Relaxed surfaces of CdHf2Rh3 (P-3m1)

Miller indices refer to the conventional cell with roughly a = 4.6 Å, c = 5.6 Å. A slab's termination, or an adsorbate's site, needn't be the most stable one. Unless it was free, the lattice is the bulk crystal's, which may come from another functional.

A (0001) slab (3 Cd, 6 Hf and 9 Rh atoms), relaxed in r2SCAN with the first 8 atoms held:
18
Lattice="4.5492 0 0 -2.2746 3.9397 0 0 0 30.7036" pbc="T T F"
Rh 0 2.626 12.001
Cd 0 0 13.101
Rh 2.275 1.313 14.201
Hf 0 2.626 14.871
Rh 0 0 15.902
Hf 2.275 1.313 16.932
Rh 0 2.626 17.603
Cd 0 0 18.702
Cd 0 0 7.473
Rh 2.275 1.313 8.702
Hf 0 2.626 9.202
Rh 0 0 10.339
Hf 2.275 1.313 11.285
Rh 2.275 1.313 19.764
Hf 0 2.626 20.479
Rh 0 0 21.523
Hf 2.275 1.313 22.471
Rh 0 2.626 22.975

A (0001) slab (6 Cd, 12 Hf and 18 Rh atoms), relaxed in r2SCAN:
36
Lattice="4.5492 0 0 0 7.8795 0 0 0 31.8032" pbc="T T F"
Cd 0 0.082 7.526
Rh 2.275 1.303 8.744
Rh 0 5.347 8.803
Hf 0 2.666 9.274
Hf 2.275 6.581 9.295
Rh 2.275 3.939 10.287
Rh 0 0.032 10.373
Hf 2.275 1.331 11.318
Hf 0 5.258 11.321
Rh 0 2.627 12.026
Rh 2.275 6.584 12.041
Cd 0 0.005 13.127
Cd 2.275 3.944 13.094
Rh 2.275 1.316 14.211
Rh 0 5.251 14.205
Hf 0 2.629 14.867
Hf 2.275 6.566 14.871
Rh 2.275 3.943 15.89
Rh 0 7.876 15.913
Hf 2.275 1.311 16.937
Hf 0 5.253 16.932
Rh 0 2.623 17.592
Rh 2.275 6.568 17.598
Cd 2.275 3.934 18.676
Cd 0 7.875 18.709
Rh 2.275 1.313 19.777
Rh 0 5.236 19.762
Hf 0 2.608 20.485
Hf 2.275 6.561 20.482
Rh 2.275 3.908 21.43
Rh 0 0.001 21.516
Hf 2.275 1.274 22.529
Hf 0 5.238 22.509
Rh 2.275 6.472 23
Rh 0 2.637 23.06
Cd 2.275 3.858 24.278

A (11-20) slab (5 Cd, 10 Hf and 15 Rh atoms), relaxed in r2SCAN:
30
Lattice="5.6011 0 0 0 7.8795 0 0 0 24.0984" pbc="T T F"
Cd 0 3.94 7.18
Hf 1.75 1.33 7.551
Rh 4.452 1.305 7.632
Hf 3.851 6.549 7.551
Rh 1.149 6.574 7.632
Rh 2.801 3.94 7.676
Hf 3.847 2.651 9.741
Hf 1.754 5.229 9.741
Cd 0 0 9.8
Rh 2.801 0 9.774
Rh 1.052 2.594 9.784
Rh 4.549 5.286 9.784
Hf 1.783 1.326 12.049
Rh 4.504 1.316 12.049
Cd 0 3.94 12.049
Rh 2.801 3.94 12.049
Rh 1.097 6.563 12.049
Hf 3.818 6.553 12.049
Cd 0 0 14.298
Rh 2.801 0 14.325
Rh 1.052 2.594 14.314
Rh 4.549 5.286 14.314
Hf 3.847 2.651 14.358
Hf 1.754 5.229 14.358
Rh 2.801 3.94 16.422
Hf 1.75 1.33 16.547
Rh 4.452 1.305 16.466
Hf 3.851 6.549 16.547
Rh 1.149 6.574 16.466
Cd 0 3.94 16.919

A (10-12) slab (5 Cd, 10 Hf and 15 Rh atoms), relaxed in r2SCAN:
30
Lattice="4.5492 0 0 0 9.6674 0 0 0 24.4012" pbc="T T F"
Cd 0 3.298 7.34
Hf 0 6.473 7.588
Rh 2.275 1.619 7.747
Hf 0 0.104 7.793
Rh 2.275 5.003 7.844
Rh 2.275 8.065 7.806
Hf 2.275 3.213 9.769
Rh 0 8.017 9.823
Rh 0 4.862 9.904
Cd 2.275 0.041 9.976
Rh 0 1.738 10.019
Hf 2.275 6.535 9.986
Rh 2.275 4.785 12.073
Rh 2.275 1.657 12.201
Hf 0 3.322 12.247
Cd 0 6.49 12.201
Hf 0 9.658 12.154
Rh 2.275 8.196 12.328
Rh 0 1.576 14.382
Cd 2.275 3.273 14.425
Hf 2.275 6.445 14.415
Rh 0 8.119 14.497
Hf 2.275 0.1 14.632
Rh 0 4.963 14.578
Hf 0 3.21 16.608
Rh 2.275 4.915 16.595
Rh 2.275 7.977 16.557
Rh 2.275 1.695 16.654
Hf 0 6.508 16.813
Cd 0 0.015 17.061

A (10-10) slab (4 Cd, 8 Hf and 12 Rh atoms), relaxed in r2SCAN with the first 8 atoms held:
24
Lattice="4.5492 0 0 0 5.6011 0 0 0 29.4457" pbc="T T F"
Hf 0 1.77 12.753
Rh 0 4.501 12.753
Rh 2.275 1.1 14.066
Hf 2.275 3.831 14.066
Cd 0 0 15.379
Rh 0 2.801 15.379
Hf 2.275 1.77 16.693
Rh 2.275 4.501 16.693
Cd 0 5.554 7.423
Rh 0 2.768 7.816
Hf 2.275 1.774 8.76
Rh 2.275 4.62 8.875
Hf 0 3.839 10.098
Rh 0 1.032 10.174
Rh 2.275 2.782 11.431
Cd 2.275 5.593 11.451
Rh 0 1.095 18.008
Hf 0 3.814 18.024
Rh 2.275 2.79 19.31
Cd 2.275 5.581 19.298
Rh 0 4.435 20.629
Hf 0 1.705 20.69
Rh 2.275 1.148 21.797
Hf 2.275 3.766 21.847

A (10-13) slab (14 Cd, 28 Hf and 42 Rh atoms), relaxed in r2SCAN:
84
Lattice="4.5492 0 0 0 26.1584 0 0 0 26.8101" pbc="T T F"
Cd 0 0.104 7.501
Rh 2.275 1.767 8.12
Hf 0 3.228 8.07
Rh 0 14.941 8.14
Hf 2.275 16.349 8.082
Rh 2.275 4.753 8.547
Rh 0 17.884 8.529
Hf 0 6.408 8.796
Hf 2.275 19.521 8.798
Cd 0 9.593 8.857
Cd 2.275 22.723 8.906
Rh 2.275 7.891 8.989
Rh 0 21.009 9.018
Rh 2.275 11.179 9.63
Hf 0 12.679 9.583
Hf 2.275 25.768 9.644
Rh 0 24.336 9.672
Rh 2.275 14.262 9.97
Rh 0 1.259 10.106
Hf 0 15.932 10.431
Hf 2.275 2.857 10.46
Rh 0 4.345 10.539
Rh 2.275 17.435 10.508
Cd 2.275 5.966 10.957
Cd 0 19.058 10.952
Hf 2.275 9.096 11.249
Rh 0 7.604 11.259
Rh 2.275 20.711 11.269
Hf 0 22.206 11.286
Rh 0 10.675 11.661
Rh 2.275 23.8 11.722
Hf 2.275 12.317 11.984
Rh 0 13.778 12.093
Hf 0 25.436 12.075
Rh 2.275 0.747 12.19
Cd 2.275 15.458 12.545
Cd 0 2.412 12.635
Rh 2.275 4.058 13.044
Rh 0 17.132 13.014
Hf 0 5.527 13.096
Hf 2.275 18.604 13.073
Rh 2.275 7.158 13.405
Rh 0 20.237 13.405
Hf 0 8.789 13.714
Hf 2.275 21.871 13.738
Rh 2.275 10.258 13.766
Rh 0 23.342 13.796
Cd 0 11.904 14.176
Cd 2.275 25.016 14.265
Rh 2.275 13.569 14.62
Rh 0 0.538 14.717
Hf 0 15.039 14.735
Hf 2.275 1.999 14.826
Rh 0 3.642 15.149
Rh 2.275 16.675 15.088
Hf 0 18.268 15.525
Rh 2.275 19.763 15.541
Hf 2.275 5.22 15.561
Rh 0 6.712 15.551
Cd 2.275 8.35 15.853
Cd 0 21.416 15.858
Rh 0 9.971 16.271
Rh 2.275 23.04 16.302
Hf 2.275 11.459 16.35
Hf 0 24.543 16.379
Rh 0 13.058 16.704
Rh 2.275 0.055 16.84
Rh 0 16.138 17.138
Hf 0 1.638 17.227
Rh 2.275 3.138 17.18
Hf 2.275 14.707 17.167
Rh 2.275 6.425 17.822
Rh 0 19.466 17.792
Cd 2.275 17.751 17.904
Cd 0 4.723 17.953
Hf 0 7.908 18.014
Hf 2.275 20.954 18.012
Rh 2.275 9.563 18.264
Rh 0 22.591 18.281
Hf 0 11.088 18.741
Rh 2.275 12.549 18.69
Hf 2.275 24.125 18.728
Rh 0 25.533 18.67
Cd 0 14.212 19.309
